Relaxed surfaces of Ti3Tc2Cd (P4/mmm)

Miller indices refer to the conventional cell with roughly a = 3.2 Å, c = 9.8 Å. A slab's termination, or an adsorbate's site, needn't be the most stable one. Unless it was free, the lattice is the bulk crystal's, which may come from another functional.

A (001) slab (2 Cd, 4 Tc and 6 Ti atoms), relaxed in r2SCAN with the first 6 atoms held:
12
Lattice="3.1506 0 0 0 3.1506 0 0 0 32.2743" pbc="T T F"
Tc 1.575 1.575 11.864
Ti 0 0 13.223
Cd 1.575 1.575 15.166
Ti 0 0 17.109
Tc 1.575 1.575 18.468
Ti 0 0 20.045
Ti 0 0 7.374
Tc 1.575 1.575 8.679
Ti 0 0 10.297
Tc 1.575 1.575 21.627
Ti 0 0 22.992
Cd 1.575 1.575 24.963
